Relaxed surfaces of CaLu2Se4 (R-3m)

Miller indices refer to the conventional cell with roughly a = 4.0 Å, c = 38.0 Å. A slab's termination, or an adsorbate's site, needn't be the most stable one. Unless it was free, the lattice is the bulk crystal's, which may come from another functional.

A (0001) slab (1 Ca, 2 Lu and 4 Se atoms), relaxed in r2SCAN+rVV10:
7
Lattice="4.0212 0 0 -2.0106 3.4825 0 0 0 24.9714" pbc="T T F"
Se 0 0 7.556
Lu 0 2.322 8.903
Se 2.011 1.161 10.735
Ca 0 0 12.486
Se 0 2.322 14.236
Lu 2.011 1.161 16.069
Se 0 0 17.415

A (0001) slab (2 Ca, 4 Lu and 8 Se atoms), relaxed in r2SCAN+rVV10 with the first 8 atoms held:
14
Lattice="4.0212 0 0 -2.0106 3.4825 0 0 0 37.6598" pbc="T T F"
Ca 0 0 12.486
Se 0 2.322 14.2
Lu 2.011 1.161 16.011
Se 0 0 17.351
Se 0 2.322 20.308
Lu 2.011 1.161 21.649
Se 0 0 23.459
Ca 0 2.322 25.174
Se 0 0 7.556
Lu 0 2.322 8.903
Se 2.011 1.161 10.735
Se 2.011 1.161 26.925
Lu 0 0 28.757
Se 0 2.322 30.104
